Relaxed structures from a DFT study of these cases:
- N on O's site with added H near the interface of amorphous Al2O3 on amorphous InGaZn4O7
- N on O's site near the interface of amorphous Al2O3 on amorphous InGaZn4O7

They can include metastable forms and reference structures, such as a clean host or a free molecule. Learned potentials proposed many of the starting structures, and made any amorphous part.

A periodic cell (Al52Ga11HIn11NO154Zn44), relaxed in r2SCAN:
274
Lattice="11 0 0 0 11 0 0 0 25.5228" pbc="T T T"
Al 3.609 1.346 0.025
Zn 3.556 4.398 0.062
Zn 0.542 1.333 0.152
O 5.517 3.921 0.179
O 8.557 7.728 0.157
Al 10.667 4.579 0.366
Zn 2.221 6.965 0.421
Zn 5.075 8.607 0.367
Ga 6.629 0.471 0.495
Zn 10.499 7.894 0.475
O 6.997 9.704 0.57
In 7.513 5.762 0.672
O 3.2 8.843 0.791
Zn 8.597 2.261 1.42
O 5.962 7.181 1.407
O 2.989 5.588 1.468
O 3.939 1.866 1.682
O 10.42 1.535 1.776
O 6.83 1.334 2.096
O 7.737 3.907 2.06
O 0.901 7.581 2.139
In 7.743 8.394 2.1
O 10.851 4.457 2.151
In 5.676 3.175 2.295
Zn 4.471 6.482 2.432
O 8.545 6.491 2.509
Zn 1.361 5.659 2.633
Zn 2.437 8.881 2.644
Zn 10.722 10.848 2.667
O 9.575 9.3 2.889
Ga 3.066 0.962 3.047
O 1.686 10.665 2.984
Zn 0.334 2.731 3.15
O 4.88 4.86 3.393
In 8.923 4.768 3.627
Zn 10.567 7.718 3.609
O 6.992 9.562 3.616
O 3.822 7.883 3.669
Zn 6.258 0.561 3.796
O 2.16 2.406 3.829
O 4.362 10.907 3.8
O 5.369 2.443 4.363
Zn 5.34 8.889 4.437
O 1.935 5.442 4.503
Ga 8.687 10.073 4.511
O 10.336 0.185 4.667
O 10.19 3.29 4.659
In 3.422 3.825 4.756
Zn 5.863 5.639 4.892
O 0.968 8.418 4.927
O 9.899 6.334 4.966
Zn 1.094 10.383 5.006
Zn 2.612 7.27 5.127
O 7.726 0.556 5.167
O 7.597 4.723 5.302
O 6.473 7.313 5.526
Zn 4.305 0.428 5.698
Zn 9.455 1.613 5.8
In 0.303 4.791 5.813
O 9.018 8.788 5.781
Ga 8.256 7.032 5.937
In 6.443 3.103 6.144
O 5.363 9.833 6.139
O 2.43 0.155 6.187
O 4.735 4.575 6.189
O 1.874 3.558 6.644
In 10.812 8.013 6.686
H 8.905 4.401 6.803
O 3.381 7.822 6.816
Zn 6.825 0.065 6.921
O 5.261 1.524 7.026
Zn 1.573 1.651 6.962
Zn 5.39 8.267 7.213
O 8.013 2.051 7.258
O 9.744 4.326 7.295
O 0.848 6.245 7.348
O 10.745 1.37 7.473
Zn 2.772 9.602 7.469
N 8.89 6.982 7.774
O 0.857 9.335 7.807
Zn 4.849 5.116 8.044
Zn 2.527 6.851 8.244
O 6.6 4.254 8.292
Zn 9.815 2.741 8.457
Ga 1.973 3.881 8.5
O 5.582 6.887 8.518
O 6.825 9.876 8.474
Zn 4.182 1.202 8.582
Zn 0.117 10.862 8.649
Zn 10.355 5.838 8.691
Zn 7.414 5.951 8.706
O 2.512 2.15 8.919
Zn 6.962 2.452 8.876
O 3.877 10.314 8.926
In 8.377 8.649 9.009
O 3.208 5.086 9.116
O 0.344 4.063 9.375
O 9.54 10.237 9.712
O 5.647 1.492 9.932
O 2.561 7.662 9.957
O 8.663 2.268 10.074
Zn 5.754 10.325 10.097
O 10.548 6.935 10.324
O 1.207 10.995 10.283
O 7.558 7.199 10.371
Zn 5.539 7.364 10.391
In 2.889 9.638 10.696
Ga 8.624 0.49 10.786
In 2.117 1.741 11.006
Ga 1.175 7.246 11.06
Zn 3.485 5.141 11.203
Zn 0.356 4.46 11.306
O 4.844 8.941 11.283
Ga 8.311 3.501 11.447
O 6.541 3.867 11.421
Zn 10.805 10.011 11.393
O 7.178 10.641 11.421
Ga 5.323 2.444 11.453
O 3.664 3.219 11.575
O 9.473 4.865 11.695
Zn 8.999 7.025 11.652
O 3.492 0.367 11.838
O 4.956 6.193 11.92
O 1.209 8.822 12.013
O 9.872 0.538 12.115
O 1.718 5.739 12.071
O 0.72 2.75 12.185
O 9.401 8.727 12.598
Zn 6.433 5.346 12.799
O 8.408 2.518 13.027
Zn 4.744 7.889 12.98
Zn 7.738 9.668 12.994
O 5.579 1.633 13.198
Ga 10.223 2.018 13.18
Al 4.077 0.528 13.464
O 8.016 6.27 13.553
Zn 0.017 8.609 13.649
Zn 9.679 5.327 13.704
O 3.01 7.532 13.861
Al 1.992 6.069 13.997
Zn 1.591 2.714 14.143
Zn 4.291 3.261 14.091
O 6.376 8.369 14.084
Ga 7.024 2.383 14.225
O 2.727 4.432 14.236
O 0.186 6.686 14.165
O 6.184 4.092 14.349
O 3.167 1.647 14.366
O 10.462 3.751 14.364
O 4.222 9.97 14.351
O 0.227 1.265 14.451
O 7.21 10.693 14.616
O 1.236 9.621 14.828
Al 7.592 7.332 14.943
Al 2.852 8.899 14.951
Al 5.799 9.782 15.255
Al 0.374 10.995 15.57
O 7.77 1.897 15.837
O 9.085 7.824 15.81
O 1.759 6.013 15.931
Al 8.123 0.19 16.016
O 4.319 5.716 16.007
Al 0.128 6.743 16.006
O 9.709 10.43 15.962
Al 10.728 3.791 16.092
Al 2.92 4.473 16.139
Al 5.877 4.804 16.065
O 1.462 3.271 16.246
O 4.593 3.263 16.165
O 6.807 6.403 16.195
O 5.32 0.174 16.56
O 10.078 5.431 16.564
O 3.176 8.4 16.599
O 6.382 8.918 16.695
O 7.37 4.184 16.997
Al 9.73 8.97 16.974
O 0.898 0.533 17.079
Al 4.826 1.797 17.118
O 0.329 8.198 17.062
O 9.832 2.888 17.243
Al 3.519 6.509 17.425
Al 1.604 2.008 17.521
Al 8.546 5.377 17.543
Al 7.941 2.566 17.562
O 7.726 0.002 17.752
Al 6.417 7.468 17.785
Al 1.912 8.652 17.845
O 3.271 1.546 17.941
O 3.032 4.748 17.921
Al 6.064 10.256 17.99
O 6.154 2.345 18.221
O 5.036 6.536 18.427
O 7.784 6.619 18.555
O 2.422 7.201 18.64
O 9.476 9.429 18.671
O 2.215 10.039 18.847
O 1.083 2.947 18.919
O 8.78 1.907 19.103
Al 10.195 3.08 19.106
O 9.16 4.58 19.093
O 5.941 8.818 19.066
O 5.077 0.146 19.335
Al 8.931 0.142 19.252
Al 3.315 0.356 19.261
Al 2.491 4.192 19.482
Al 5.724 3.102 19.736
O 3.924 3.11 20.1
O 6.45 4.694 20.06
O 1.121 5.298 20.078
Al 5.185 5.931 20.084
O 0.722 8.412 20.146
Al 9.995 8.502 20.067
Al 8.175 5.626 20.158
O 10.664 0.255 20.267
Al 2.015 6.963 20.348
Al 1.171 10.146 20.432
O 9.332 6.989 20.467
O 3.559 5.581 20.635
Al 5.018 8.645 20.572
O 7.741 10.8 20.56
O 2.429 0.429 20.802
Al 6.095 0.349 20.884
O 10.524 3.033 20.944
O 3.293 8.334 20.988
O 5.884 2.073 21.16
O 5.847 7.162 21.183
Al 0.558 4.367 21.436
O 9.514 9.184 21.646
Al 10.73 1.433 21.677
O 5.277 9.983 21.66
Al 4.224 2.632 21.852
O 2.18 3.758 22.049
O 8.368 5.542 22.027
O 1.822 6.638 22.153
Al 9.026 7.292 22.195
Al 8.395 10.474 22.232
O 0.935 10.068 22.375
O 9.218 1.125 22.521
Al 3.276 5.335 22.517
Al 2.332 0.317 22.601
O 3.941 1.145 22.779
O 4.7 4.083 22.811
Al 2.965 8.063 22.766
O 1.048 1.62 22.949
O 6.821 0.316 22.983
O 10.778 4.812 22.976
O 7.625 7.942 22.995
Al 5.968 7.217 23.08
O 4.206 6.822 23.159
O 10.432 7.489 23.282
O 7.536 3.374 23.398
Al 8.941 4.579 23.355
Al 10.607 9.303 23.394
Al 5.053 10.548 23.39
Al 7.88 1.655 23.547
O 3.245 9.832 23.49
Al 0.814 6.355 23.682
Al 1.638 3.277 23.784
O 8.957 9.943 23.9
Al 6.024 4.216 23.997
O 2.269 5.092 24.098
O 5.741 8.858 24.085
O 6.536 5.875 24.189
O 1.937 7.851 24.251
Al 7.699 8.872 24.559
O 3.027 2.748 24.753
Al 2.112 9.558 25.022
O 5.032 0.399 25.075
O 0.396 3.174 25.112
O 9.062 4.719 25.134
O 0.286 9.523 25.112
O 8.001 1.45 25.267
O 2.163 0.322 25.464
O 0.33 6.149 25.451

A periodic cell (Al52Ga11HIn11NO154Zn44), relaxed in r2SCAN:
274
Lattice="11 0 0 0 11 0 0 0 25.5228" pbc="T T T"
Al 3.613 1.346 0.017
Zn 3.553 4.418 0.051
Zn 0.548 1.337 0.202
O 5.559 3.98 0.158
O 8.512 7.643 0.244
Al 10.636 4.591 0.336
Zn 5.033 8.598 0.333
Zn 2.205 6.973 0.379
Ga 6.637 0.487 0.507
Zn 10.497 7.916 0.476
O 6.994 9.713 0.542
In 7.349 5.712 0.556
O 3.172 8.835 0.772
Zn 8.612 2.302 1.391
O 2.945 5.604 1.438
O 5.943 7.163 1.38
O 3.974 1.855 1.674
O 10.416 1.575 1.823
O 7.762 4.029 2.006
O 6.88 1.382 2.102
O 10.781 4.502 2.141
O 0.828 7.599 2.12
In 7.697 8.468 2.091
In 5.687 3.187 2.286
Zn 4.41 6.514 2.409
Zn 1.327 5.709 2.623
Zn 2.349 8.904 2.629
O 9.543 9.399 2.837
Zn 10.772 10.894 2.785
O 1.696 10.697 2.899
Ga 3.061 0.945 3.034
O 8.348 6.75 3.104
Zn 0.355 2.737 3.166
O 4.808 4.842 3.297
In 9.023 4.703 3.588
Zn 10.54 7.808 3.638
O 3.753 7.918 3.618
O 6.931 9.658 3.594
O 2.18 2.43 3.771
O 4.402 10.994 3.834
Zn 6.309 0.655 3.864
O 5.527 2.518 4.382
Zn 5.244 8.976 4.408
O 1.989 5.455 4.451
Ga 8.648 10.069 4.51
O 10.25 3.286 4.719
In 3.415 3.814 4.713
O 10.299 0.152 4.77
Zn 5.689 5.691 4.814
O 10.062 6.187 4.918
Ga 8.081 6.938 4.995
O 0.921 8.373 4.954
O 7.552 4.972 5.134
Zn 2.599 7.308 5.123
O 7.707 0.459 5.35
O 6.297 7.387 5.39
Zn 0.928 10.29 5.436
O 8.959 8.533 5.48
Zn 4.313 0.512 5.722
In 0.421 4.803 5.765
Zn 9.477 1.594 5.914
O 4.67 4.637 6.119
O 2.463 0.241 6.199
In 6.497 3.256 6.192
O 5.147 9.771 6.188
O 1.905 3.558 6.642
In 10.656 7.899 6.711
O 3.336 7.754 6.852
Zn 6.69 10.836 6.921
O 5.424 1.484 7.03
Zn 1.586 1.65 7.09
O 8.242 2.486 7.153
Zn 5.434 8.159 7.207
H 8.304 6.982 7.332
O 0.718 6.117 7.418
O 0.761 9.529 7.433
Zn 2.851 9.603 7.431
O 10.747 1.5 7.594
Zn 4.739 5.151 7.992
N 9.077 7.163 7.973
O 6.29 4.054 8.239
Zn 2.393 6.824 8.242
Ga 2.007 3.895 8.506
O 5.691 6.791 8.531
O 6.775 9.684 8.457
Zn 4.278 1.23 8.576
Zn 9.76 2.899 8.562
Zn 0.077 10.858 8.659
Zn 7.053 2.363 8.802
O 2.613 2.177 8.908
O 3.867 10.349 8.918
Zn 10.241 5.799 8.957
O 3.178 5.147 9.144
Zn 7.295 5.601 9.055
In 8.325 8.611 9.333
O 0.428 4.027 9.407
O 8.821 4.471 9.389
O 9.599 10.192 9.769
O 5.731 1.413 9.944
O 2.426 7.764 9.872
O 8.604 2.046 10.09
Zn 5.718 10.285 10.082
O 1.206 0.016 10.266
O 10.547 7.055 10.416
Zn 5.518 7.331 10.395
O 7.514 7.073 10.545
In 2.88 9.663 10.691
Ga 8.623 0.402 10.878
In 2.17 1.751 10.988
Ga 8.46 3.668 11.139
Ga 1.188 7.285 11.121
Zn 3.509 5.122 11.223
O 6.632 3.931 11.338
O 4.794 8.894 11.26
O 7.27 10.287 11.305
Ga 5.446 2.494 11.394
Zn 0.429 4.456 11.362
Zn 10.852 10.027 11.454
O 3.752 3.213 11.568
O 3.518 0.364 11.814
Zn 9.045 6.938 11.776
O 9.628 4.91 11.892
O 4.961 6.17 11.942
O 1.776 5.77 12.087
O 1.267 8.858 12.078
O 0.754 2.712 12.178
O 9.822 0.447 12.253
O 9.439 8.658 12.678
Zn 6.506 5.344 12.753
O 8.458 2.624 12.883
Zn 4.753 7.867 12.98
Zn 7.772 9.57 13.033
O 5.674 1.621 13.117
Ga 10.214 2.032 13.169
Al 4.153 0.55 13.417
O 8.025 6.239 13.633
Zn 0.047 8.589 13.705
Zn 9.688 5.293 13.825
O 3.039 7.538 13.892
Zn 4.323 3.292 14.013
Al 2.038 6.075 14.033
Ga 7.12 2.436 14.116
O 6.356 8.325 14.106
Zn 1.613 2.687 14.151
O 0.25 6.667 14.245
O 3.24 1.675 14.313
O 6.189 4.088 14.315
O 2.731 4.428 14.253
O 4.245 9.992 14.323
O 0.253 1.262 14.433
O 10.503 3.711 14.412
O 7.223 10.639 14.599
Al 2.88 8.933 14.943
O 1.258 9.63 14.854
Al 7.582 7.319 14.98
Al 5.801 9.764 15.245
Al 0.383 0.004 15.564
O 7.8 1.894 15.763
O 9.047 7.827 15.859
Al 8.14 0.188 15.968
Al 5.899 4.775 16.044
O 4.357 5.698 16.007
O 1.855 6.027 16.015
O 9.725 10.427 15.951
O 4.599 3.254 16.146
Al 10.756 3.761 16.125
Al 0.21 6.709 16.072
Al 2.985 4.422 16.151
O 6.838 6.369 16.241
O 1.494 3.258 16.269
O 5.327 0.163 16.544
O 10.112 5.416 16.591
O 3.201 8.434 16.595
O 6.368 8.901 16.694
O 7.392 4.148 16.973
Al 9.739 8.973 16.97
O 0.9 0.524 17.085
Al 4.829 1.785 17.086
O 0.339 8.2 17.073
O 9.848 2.845 17.253
Al 3.487 6.498 17.385
Al 1.607 1.995 17.536
Al 7.95 2.528 17.528
Al 8.525 5.388 17.516
O 7.736 0.023 17.718
Al 6.408 7.463 17.793
Al 1.931 8.669 17.825
O 3.28 1.535 17.932
O 3.073 4.722 17.935
Al 6.076 10.252 17.966
O 6.153 2.327 18.199
O 5.001 6.573 18.428
O 7.762 6.602 18.575
O 2.403 7.201 18.619
O 9.475 9.435 18.669
O 1.082 2.933 18.936
O 2.218 10.04 18.855
O 8.763 1.905 19.111
Al 10.179 3.073 19.105
O 9.157 4.577 19.076
O 5.979 8.829 19.072
Al 8.93 0.142 19.24
O 5.079 0.131 19.322
Al 3.321 0.357 19.258
Al 2.491 4.182 19.479
Al 5.719 3.086 19.712
O 6.429 4.682 20.046
O 3.915 3.086 20.094
O 1.112 5.292 20.064
Al 8.172 5.619 20.135
Al 5.169 5.926 20.058
Al 9.992 8.505 20.063
O 0.717 8.414 20.16
O 10.669 0.252 20.27
Al 2 6.96 20.324
Al 1.177 10.145 20.429
O 9.334 6.988 20.459
Al 5.015 8.645 20.547
O 3.549 5.569 20.627
O 7.749 10.795 20.56
O 2.441 0.426 20.808
Al 6.096 0.333 20.852
O 10.502 3.029 20.95
O 3.29 8.333 20.971
O 5.88 2.054 21.145
O 5.834 7.158 21.166
Al 0.547 4.36 21.421
Al 10.729 1.427 21.675
O 9.508 9.176 21.651
O 5.283 9.976 21.654
Al 4.221 2.606 21.829
O 2.162 3.758 22.044
O 8.363 5.531 22.003
O 1.807 6.635 22.134
Al 9.02 7.28 22.181
Al 8.388 10.462 22.237
O 0.935 10.066 22.381
O 9.227 1.1 22.537
Al 3.256 5.331 22.494
Al 2.329 0.316 22.606
Al 2.95 8.064 22.741
O 3.942 1.143 22.794
O 4.674 4.062 22.786
O 1.048 1.623 22.947
O 6.825 0.304 22.994
O 10.77 4.805 22.97
Al 5.944 7.22 23.036
O 7.623 7.907 23.009
O 4.185 6.821 23.144
Al 8.939 4.567 23.321
O 10.413 7.48 23.282
O 7.532 3.359 23.368
Al 10.599 9.294 23.383
Al 5.058 10.55 23.38
Al 7.883 1.643 23.54
O 3.251 9.827 23.483
Al 0.801 6.354 23.663
Al 1.633 3.273 23.782
Al 6.009 4.19 23.928
O 8.943 9.906 23.914
O 2.257 5.095 24.087
O 6.497 5.854 24.105
O 5.739 8.842 24.076
O 1.915 7.859 24.222
Al 7.688 8.833 24.564
O 3.031 2.763 24.765
Al 2.098 9.564 25
O 5.043 0.399 25.079
O 0.388 3.176 25.125
O 9.026 4.736 25.106
O 0.274 9.523 25.102
O 8.002 1.469 25.264
O 2.16 0.333 25.426
O 0.311 6.154 25.436

A periodic cell (Al52Ga11HIn11NO154Zn44, charge +1, net moment 1 μB), relaxed in r2SCAN:
274
Lattice="11 0 0 0 11 0 0 0 25.5228" pbc="T T T"
Al 3.622 1.339 0.03
Zn 3.571 4.393 0.049
Zn 0.552 1.32 0.142
O 5.531 3.917 0.178
O 8.568 7.728 0.153
Al 10.685 4.574 0.363
Zn 2.249 6.942 0.392
Zn 10.517 7.891 0.438
Zn 5.09 8.607 0.356
Ga 6.649 0.476 0.478
O 7.013 9.709 0.563
In 7.538 5.776 0.661
O 3.215 8.826 0.788
Zn 8.615 2.271 1.407
O 5.985 7.185 1.413
O 3.005 5.58 1.468
O 3.958 1.859 1.692
O 10.434 1.534 1.783
O 6.846 1.341 2.082
O 7.757 3.923 2.067
O 0.908 7.577 2.134
In 7.759 8.409 2.086
O 10.864 4.46 2.155
In 5.698 3.184 2.276
Zn 4.483 6.485 2.412
O 8.585 6.52 2.527
Zn 1.376 5.667 2.628
Zn 2.43 8.862 2.626
Zn 10.729 10.854 2.679
O 9.582 9.307 2.898
Ga 3.063 0.957 3.035
O 1.698 10.654 2.998
Zn 0.336 2.733 3.145
O 4.895 4.869 3.397
In 8.946 4.781 3.619
Zn 10.557 7.692 3.578
O 6.988 9.562 3.615
O 3.834 7.881 3.67
Zn 6.291 0.567 3.778
O 2.167 2.402 3.835
O 4.379 10.932 3.822
O 5.434 2.458 4.357
Zn 5.349 8.881 4.425
O 1.956 5.448 4.506
Ga 8.7 10.041 4.519
O 10.346 0.16 4.696
O 10.18 3.282 4.664
In 3.425 3.836 4.729
Zn 5.822 5.698 4.895
O 0.99 8.399 4.918
O 9.95 6.315 4.973
Zn 1.105 10.361 5.006
Zn 2.635 7.282 5.13
O 7.747 0.532 5.161
O 7.615 4.866 5.333
O 6.426 7.353 5.597
Zn 4.292 0.46 5.685
Zn 9.464 1.604 5.807
In 0.318 4.779 5.808
O 8.989 8.719 5.759
Ga 8.228 6.933 5.931
In 6.437 3.149 6.135
O 5.342 9.859 6.127
O 2.431 0.156 6.191
O 4.731 4.582 6.179
O 1.882 3.554 6.644
In 10.793 7.984 6.641
H 8.923 4.369 6.848
O 3.441 7.858 6.837
Zn 6.831 0.129 6.915
O 5.226 1.533 7.005
Zn 1.562 1.652 6.951
O 7.942 2.019 7.226
O 9.769 4.293 7.321
O 0.867 6.248 7.343
Zn 5.435 8.351 7.27
O 10.73 1.378 7.478
Zn 2.744 9.617 7.485
N 8.887 6.946 7.77
O 0.837 9.32 7.767
Zn 4.848 5.133 8.026
Zn 2.531 6.856 8.233
O 6.6 4.264 8.261
O 6.73 9.73 8.377
Zn 9.941 2.765 8.546
Ga 2.006 3.875 8.496
O 5.58 6.899 8.506
Zn 4.184 1.207 8.585
Zn 0.108 10.844 8.625
Zn 10.372 5.843 8.689
Zn 7.419 5.944 8.717
O 2.505 2.133 8.908
Zn 6.986 2.481 8.88
O 3.886 10.306 8.927
In 8.388 8.62 9.004
O 3.225 5.095 9.104
O 0.38 4.066 9.386
O 9.5 10.252 9.646
O 5.674 1.482 9.909
O 2.552 7.667 9.941
O 8.676 2.281 10.055
Zn 5.732 10.297 10.072
O 10.536 6.956 10.307
O 1.194 10.976 10.26
O 7.55 7.186 10.365
Zn 5.532 7.346 10.396
In 2.88 9.626 10.707
Ga 8.621 0.498 10.762
In 2.11 1.724 10.998
Ga 1.167 7.243 11.05
Zn 3.486 5.125 11.213
Zn 0.367 4.451 11.328
O 4.843 8.927 11.274
O 7.189 10.585 11.343
Ga 5.327 2.436 11.436
Ga 8.315 3.505 11.447
O 6.543 3.865 11.387
Zn 10.789 9.998 11.38
O 3.664 3.202 11.521
O 9.481 4.864 11.681
Zn 8.993 7.012 11.659
O 3.495 0.355 11.818
O 4.96 6.184 11.912
O 1.205 8.819 11.999
O 9.868 0.539 12.081
O 1.722 5.737 12.051
O 0.719 2.734 12.171
O 9.406 8.741 12.559
Zn 6.434 5.333 12.797
O 8.403 2.497 13.005
Zn 4.751 7.879 12.989
Zn 7.73 9.661 12.973
O 5.589 1.615 13.167
Ga 10.221 2.008 13.174
Al 4.087 0.515 13.447
O 8.023 6.271 13.531
Zn 0.012 8.605 13.642
Zn 9.679 5.316 13.709
O 3.01 7.525 13.843
Al 1.992 6.062 13.989
Zn 1.596 2.696 14.141
Zn 4.301 3.25 14.109
O 0.18 6.68 14.134
O 6.392 8.37 14.063
Ga 7.026 2.363 14.217
O 2.733 4.422 14.211
O 3.179 1.639 14.342
O 10.456 3.727 14.35
O 6.192 4.079 14.333
O 4.23 9.958 14.335
O 0.239 1.235 14.418
O 7.216 10.699 14.588
O 1.24 9.606 14.816
Al 7.6 7.328 14.934
Al 2.857 8.887 14.944
Al 5.809 9.783 15.246
Al 0.379 10.98 15.558
O 7.782 1.89 15.824
O 9.111 7.809 15.785
O 1.742 5.997 15.897
O 9.712 10.415 15.943
Al 8.13 0.181 16.003
O 4.318 5.707 15.991
Al 0.115 6.742 15.983
Al 10.733 3.78 16.081
Al 2.911 4.478 16.125
Al 5.882 4.797 16.06
O 1.468 3.259 16.226
O 4.61 3.254 16.157
O 6.801 6.399 16.171
O 5.335 0.165 16.545
O 10.079 5.418 16.54
O 3.186 8.384 16.588
O 6.418 8.915 16.676
O 7.38 4.178 16.987
Al 9.738 8.96 16.966
O 0.902 0.529 17.061
Al 4.84 1.789 17.115
O 0.337 8.187 17.051
O 9.839 2.881 17.235
Al 3.544 6.501 17.426
Al 1.614 1.999 17.508
Al 8.567 5.355 17.543
Al 7.951 2.555 17.555
O 7.739 0.005 17.741
Al 6.436 7.459 17.772
Al 1.92 8.637 17.838
O 3.281 1.536 17.927
O 3.033 4.746 17.903
Al 6.081 10.25 17.98
O 6.167 2.339 18.215
O 5.062 6.515 18.415
O 7.806 6.612 18.534
O 2.444 7.193 18.634
O 9.483 9.423 18.66
O 2.225 10.032 18.831
O 1.095 2.942 18.903
O 5.945 8.806 19.046
O 8.792 1.903 19.099
Al 10.209 3.07 19.101
O 9.179 4.573 19.091
Al 8.945 0.138 19.245
Al 3.326 0.347 19.247
O 5.09 0.139 19.319
Al 2.502 4.185 19.467
Al 5.74 3.099 19.73
O 3.937 3.111 20.088
O 6.47 4.691 20.056
O 1.139 5.288 20.074
Al 5.203 5.927 20.08
O 0.734 8.402 20.131
Al 10.006 8.497 20.058
Al 8.191 5.619 20.153
O 10.676 0.247 20.257
Al 2.031 6.954 20.342
Al 1.185 10.137 20.418
O 9.337 6.988 20.46
O 3.577 5.58 20.63
Al 5.03 8.643 20.563
O 7.752 10.793 20.551
O 2.442 0.424 20.788
Al 6.105 0.347 20.868
O 10.546 3.023 20.938
O 3.304 8.333 20.982
O 5.893 2.069 21.153
O 5.861 7.162 21.176
Al 0.579 4.356 21.432
O 9.53 9.18 21.64
Al 10.746 1.422 21.669
O 5.289 9.984 21.651
Al 4.231 2.632 21.844
O 8.388 5.537 22.025
O 2.202 3.748 22.051
O 1.836 6.632 22.147
Al 9.039 7.287 22.189
Al 8.406 10.47 22.223
O 0.953 10.06 22.36
O 9.231 1.12 22.511
Al 3.293 5.332 22.511
Al 2.347 0.31 22.585
O 3.953 1.143 22.772
O 4.715 4.08 22.809
Al 2.977 8.062 22.758
O 6.835 0.313 22.984
O 1.062 1.608 22.95
O 10.799 4.801 22.975
O 7.638 7.937 22.99
Al 5.981 7.216 23.073
O 4.219 6.822 23.155
O 10.444 7.484 23.28
O 7.553 3.373 23.396
Al 8.961 4.573 23.35
Al 10.62 9.302 23.377
Al 5.067 10.553 23.38
Al 7.898 1.653 23.537
O 3.257 9.834 23.49
Al 0.826 6.349 23.671
Al 1.651 3.266 23.783
O 8.971 9.94 23.892
Al 6.041 4.214 23.992
O 2.287 5.089 24.098
O 5.756 8.859 24.079
O 6.546 5.875 24.192
O 1.949 7.849 24.244
Al 7.71 8.873 24.546
O 3.036 2.738 24.759
Al 2.127 9.554 25.019
O 5.046 0.399 25.073
O 0.409 3.165 25.115
O 9.078 4.717 25.135
O 0.301 9.527 25.099
O 8.025 1.454 25.26
O 0.349 6.143 25.447
O 2.18 0.309 25.499
